Relaxed surfaces of La4Bi2Te (P4/mmm)

Miller indices refer to the conventional cell with roughly a = 6.5 Å, c = 6.5 Å. A slab's termination, or an adsorbate's site, needn't be the most stable one. Unless it was free, the lattice is the bulk crystal's, which may come from another functional.

A (100) slab (4 Bi, 8 La and 2 Te atoms, net moment 1.2 μB), relaxed in r2SCAN+rVV10 with the first 7 atoms held:
14
Lattice="6.4712 0 0 0 6.4914 0 0 0 25.3771" pbc="T T F"
Bi 0 0 11.066
La 3.236 0 11.066
La 0 3.246 11.066
La 0 0 14.311
Te 3.236 0 14.311
Bi 0 3.246 14.311
La 3.236 3.246 14.311
Te 3.236 0 7.75
Bi 0 3.246 7.687
La 0 0 7.935
La 3.236 3.246 8.34
La 3.236 0 17.393
La 0 3.246 17.43
Bi 0 0 17.852

A (001) slab (4 Bi, 8 La and 2 Te atoms, net moment 0.5 μB), relaxed in r2SCAN+rVV10 with the first 7 atoms held:
14
Lattice="6.4914 0 0 0 6.4914 0 0 0 25.3467" pbc="T T F"
Te 0 0 11.056
La 3.246 0 11.056
La 0 3.246 11.056
La 0 0 14.291
Bi 3.246 0 14.291
Bi 0 3.246 14.291
La 3.246 3.246 14.291
Bi 3.246 0 7.745
Bi 0 3.246 7.745
La 0 0 7.913
La 3.246 3.246 8.234
La 3.246 0 17.386
La 0 3.246 17.386
Te 0 0 17.736

A (110) slab (6 Bi, 12 La and 3 Te atoms, net moment 2.3 μB), relaxed in r2SCAN+rVV10:
21
Lattice="6.4712 0 0 0 9.1802 0 0 0 29.4103" pbc="T T F"
Bi 0 2.186 7.703
La 3.236 2.027 8.439
Te 3.236 4.735 10.027
La 0 4.422 10.122
La 0 0.262 10.248
Bi 0 6.916 12.237
La 3.236 2.244 12.288
La 3.236 6.84 12.509
Bi 0 2.405 12.567
Te 3.236 0.044 14.705
La 0 4.783 14.705
La 0 9.131 14.705
Bi 0 2.405 16.843
La 3.236 6.84 16.902
La 3.236 2.244 17.123
Bi 0 6.916 17.173
La 0 0.262 19.162
La 0 4.422 19.288
Te 3.236 4.735 19.383
La 3.236 2.027 20.972
Bi 0 2.186 21.707

A (101) slab (12 Bi, 24 La and 6 Te atoms, net moment 7.2 μB), relaxed in r2SCAN+rVV10 with the first 20 atoms held:
42
Lattice="6.4914 0 0 0 18.3319 0 0 0 29.3888" pbc="T T F"
La 0 4.554 12.403
La 0 9.137 12.403
Bi 3.246 9.137 12.403
La 0 13.72 12.403
La 0 18.303 12.403
Bi 3.246 18.303 12.403
Te 0 2.256 14.694
La 3.246 2.256 14.694
Bi 0 6.839 14.694
La 3.246 6.839 14.694
Te 0 11.422 14.694
La 3.246 11.422 14.694
Bi 0 16.005 14.694
La 3.246 16.005 14.694
La 0 4.54 16.986
Bi 3.246 4.54 16.986
La 0 9.123 16.986
La 0 13.706 16.986
Bi 3.246 13.706 16.986
La 0 18.289 16.986
Bi 3.218 14.321 7.831
La 6.482 13.838 8.096
La 2.26 18.081 9.087
Bi 0.231 2.216 9.934
Bi 0.015 11.356 9.98
Te 6.454 6.818 10.103
Te 0.04 16.07 10.199
La 3.267 11.878 10.441
La 3.21 6.576 10.567
La 3.445 2.809 10.871
La 3.319 15.372 10.897
La 3.291 1.489 18.401
La 3.614 7.29 18.701
La 3.056 11.144 18.84
La 3.251 16.442 18.903
Bi 6.422 2.377 19.285
Te 0.006 15.914 19.342
Te 0.378 6.752 19.366
Bi 6.253 11.296 19.368
La 2.426 4.14 20.267
La 6.449 0.008 21.254
Bi 3.185 0.435 21.51

A (103) slab (12 Bi, 24 La and 6 Te atoms, net moment 2.7 μB), relaxed in r2SCAN+rVV10 with the first 14 atoms held:
42
Lattice="6.4914 0 0 0 20.5212 0 0 0 26.8985" pbc="T T F"
La 0 6.141 11.914
La 0 16.402 11.914
Bi 3.246 16.402 11.914
Te 0 3.061 12.937
La 3.246 3.061 12.937
Bi 0 13.322 12.937
La 3.246 13.322 12.937
La 0 10.241 13.961
Bi 3.246 10.241 13.961
La 0 20.502 13.961
Bi 0 7.161 14.984
La 3.246 7.161 14.984
Te 0 17.422 14.984
La 3.246 17.422 14.984
Bi 3.246 8.329 7.748
La 0 8.133 7.975
La 0 18.092 8.1
Bi 0 5.127 8.741
Te 0 15.088 8.711
La 3.246 15.669 8.89
La 3.246 5.347 9.386
Bi 3.246 2.04 9.703
La 0 2.171 9.972
La 0 12.24 10.023
La 3.246 9.369 10.822
Te 0 9.197 10.916
Bi 0 19.536 10.861
La 3.246 19.643 11.188
Bi 3.246 4.025 16.071
La 0 4.051 16.077
La 0 14.324 16.07
La 3.246 0.751 16.476
La 3.246 11.464 16.859
Bi 0 0.976 17.116
Te 0 11.3 17.161
La 0 8.215 17.869
La 0 18.375 17.979
Bi 3.246 18.477 18.133
La 3.246 5.864 18.628
La 3.246 15.342 18.601
Te 0 5.366 19.194
Bi 0 15.304 19.158

A (103) slab (12 Bi, 24 La and 6 Te atoms, net moment 4.9 μB), relaxed in r2SCAN+rVV10 with the first 21 atoms held:
42
Lattice="6.4914 0 0 0 20.5212 0 0 0 28.9455" pbc="T T F"
La 0 8.201 11.914
Bi 3.246 8.201 11.914
La 0 18.461 11.914
Bi 0 5.121 12.937
La 3.246 5.121 12.937
Te 0 15.381 12.937
La 3.246 15.381 12.937
La 0 2.041 13.961
Bi 3.246 2.041 13.961
La 0 12.301 13.961
Te 0 9.221 14.984
La 3.246 9.221 14.984
Bi 0 19.482 14.984
La 3.246 19.482 14.984
La 0 6.141 16.008
La 0 16.402 16.008
Bi 3.246 16.402 16.008
Te 0 3.061 17.031
La 3.246 3.061 17.031
Bi 0 13.322 17.031
La 3.246 13.322 17.031
Bi 3.246 0.16 7.766
La 0 20.451 8.015
Bi 0 17.415 8.756
La 3.246 17.669 9.359
Bi 3.246 14.38 9.781
La 0 14.397 9.962
La 0 3.832 10.056
La 3.246 1.268 10.819
Bi 0 11.243 10.805
Te 0 0.929 10.971
La 3.246 11.479 11.377
La 0 20.515 17.88
Bi 3.246 10.218 18.128
La 0 10.194 18.182
La 3.246 7.022 18.464
La 3.246 17.244 18.988
Bi 0 7.037 19.115
Te 0 17.656 19.289
La 0 14.511 19.882
La 3.246 12.185 20.618
Te 0 11.653 21.212

A (101) slab (6 Bi, 12 La and 3 Te atoms, net moment 3.8 μB), relaxed in r2SCAN+rVV10 with the first 7 atoms held:
21
Lattice="6.4914 0 0 0 9.1659 0 0 0 27.0974" pbc="T T F"
Bi 0 2.27 12.403
La 3.246 2.27 12.403
Te 0 6.853 12.403
La 3.246 6.853 12.403
La 0 4.554 14.694
La 0 9.137 14.694
Bi 3.246 9.137 14.694
Bi 0.004 6.914 7.688
Te 6.453 2.263 7.795
La 3.244 7.18 8.231
La 3.204 1.895 8.395
La 6.478 4.595 10.005
La 6.44 9.14 10.025
Bi 3.232 4.592 10.109
La 3.416 2.994 16.039
La 3.447 6.297 16.685
Te 0.147 2.217 16.854
Bi 0.181 7.076 17.266
La 2.472 0.371 18.041
La 0.088 4.416 18.961
Bi 3.314 3.758 19.225

A (102) slab (8 Bi, 16 La and 4 Te atoms, net moment 4.7 μB), relaxed in r2SCAN+rVV10 with the first 10 atoms held:
28
Lattice="6.4914 0 0 0 14.5062 0 0 0 27.2232" pbc="T T F"
Bi 0 5.792 12.164
La 3.246 5.792 12.164
La 0 13.045 12.164
La 0 2.887 13.612
Bi 3.246 2.887 13.612
Te 0 10.14 13.612
La 3.246 10.14 13.612
La 0 7.235 15.059
Bi 0 14.488 15.059
La 3.246 14.488 15.059
Bi 3.246 0.134 7.735
La 0 0.028 8.007
Bi 0 11.613 9.179
La 0 4.115 9.481
La 3.246 11.923 9.748
Bi 3.246 8.67 10.54
La 3.246 1.718 10.577
Te 0 1.368 10.823
La 0 8.823 10.785
La 3.246 4.325 16.395
Te 0 4.393 16.607
La 0 11.553 16.622
Bi 3.246 11.567 16.575
La 3.246 8.453 17.36
La 0 1.443 17.765
Bi 0 8.573 18.008
La 3.246 13.756 18.846
Te 0 13.328 19.491

A (102) slab (8 Bi, 16 La and 4 Te atoms, net moment 3.9 μB), relaxed in r2SCAN+rVV10 with the first 14 atoms held:
28
Lattice="6.4914 0 0 0 14.5062 0 0 0 25.7753" pbc="T T F"
La 0 2.887 10.716
Bi 3.246 2.887 10.716
Te 0 10.14 10.716
La 3.246 10.14 10.716
La 0 7.235 12.164
Bi 0 14.488 12.164
La 3.246 14.488 12.164
Te 0 4.33 13.612
La 3.246 4.33 13.612
La 0 11.583 13.612
Bi 3.246 11.583 13.612
La 0 1.425 15.059
Bi 0 8.678 15.059
La 3.246 8.678 15.059
Bi 3.246 8.792 7.747
Te 0 1.203 7.764
La 0 8.597 8.002
La 3.246 0.766 8.392
Bi 0 5.734 9.191
La 0 13.056 9.425
La 3.246 6.119 9.778
La 0 5.639 16.431
La 3.246 12.621 16.573
Te 0 13.13 16.577
Bi 3.246 5.87 16.691
La 3.246 2.784 17.39
La 0 10.316 17.699
Bi 0 2.774 18.016

A (301) slab (20 Bi, 40 La and 10 Te atoms, net moment 11.5 μB), relaxed in r2SCAN+rVV10 with the first 20 atoms held:
70
Lattice="6.4914 0 0 0 40.9401 0 0 0 25.9006" pbc="T T F"
La 0 4.079 11.924
Bi 3.246 4.079 11.924
La 0 14.314 11.924
La 0 24.549 11.924
Bi 3.246 24.549 11.924
La 0 34.784 11.924
Te 0 7.147 12.95
La 3.246 7.147 12.95
Bi 0 17.382 12.95
La 3.246 17.382 12.95
Te 0 27.617 12.95
La 3.246 27.617 12.95
Bi 0 37.852 12.95
La 3.246 37.852 12.95
La 0 10.216 13.976
Bi 3.246 10.216 13.976
La 0 20.451 13.976
La 0 30.686 13.976
Bi 3.246 30.686 13.976
La 0 40.921 13.976
Bi 3.246 32.749 7.747
La 0 32.901 7.936
La 0 2.246 8.168
Bi 0 5.325 8.571
Bi 0 25.686 8.751
Te 0 35.842 8.817
La 3.246 4.662 8.864
Te 0 15.422 8.851
La 3.246 26.219 9.226
La 3.246 15.386 9.551
La 3.246 35.558 9.559
Bi 3.246 38.865 9.668
Bi 3.246 18.563 9.786
La 0 18.412 9.977
La 0 28.58 10.036
La 0 38.814 9.965
La 0 8.171 10.081
La 3.246 1.054 10.659
Bi 0 11.278 10.678
La 3.246 31.4 10.74
Te 0 21.492 10.889
Bi 0 31.708 10.862
Te 0 0.959 10.958
La 3.246 11.738 11.202
La 3.246 21.26 11.579
La 3.246 33.994 14.301
La 3.246 2.597 14.903
Bi 0 3.111 15.04
Te 0 13.354 14.968
La 3.246 23.865 15.009
Te 0 33.718 15.006
Bi 0 23.499 15.166
La 3.246 13.208 15.252
La 0 6.202 15.846
La 0 26.618 15.861
La 0 36.771 15.887
La 0 16.454 15.966
Bi 3.246 36.728 16.091
Bi 3.246 16.345 16.235
La 3.246 19.539 16.185
La 3.246 40.021 16.471
La 3.246 29.063 16.701
La 3.246 9.62 17.035
Te 0 19.465 17.031
Te 0 39.731 17.093
Bi 0 29.525 17.161
Bi 0 9.001 17.35
La 0 12.066 17.764
La 0 1.769 17.892
Bi 3.246 1.955 18.155

A (301) slab (10 Bi, 20 La and 5 Te atoms, net moment 5.8 μB), relaxed in r2SCAN+rVV10 with the first 14 atoms held:
35
Lattice="6.4914 0 0 0 20.47 0 0 0 24.8745" pbc="T T F"
La 0 2.039 10.898
La 0 12.274 10.898
Bi 3.246 12.274 10.898
Bi 0 5.108 11.924
La 3.246 5.108 11.924
Te 0 15.343 11.924
La 3.246 15.343 11.924
La 0 8.176 12.95
La 0 18.411 12.95
Bi 3.246 18.411 12.95
Te 0 1.01 13.976
La 3.246 1.01 13.976
Bi 0 11.245 13.976
La 3.246 11.245 13.976
Bi 0 13.495 7.706
Te 0 3.12 7.834
La 3.246 13.891 8.174
La 3.246 3.095 8.488
Bi 3.246 6.258 8.765
La 0 6.145 8.967
La 0 16.383 9.044
Bi 0 19.512 9.659
Te 0 9.223 9.846
La 3.246 19.461 9.977
La 3.246 8.979 10.583
La 0 14.347 14.822
La 0 4.119 14.907
Bi 3.246 4.06 15.191
La 3.246 7.369 15.347
La 3.246 17.868 16.02
Te 0 7.088 16.051
Bi 0 17.166 16.31
La 0 20.22 16.768
La 0 10.051 16.894
Bi 3.246 10.201 17.119
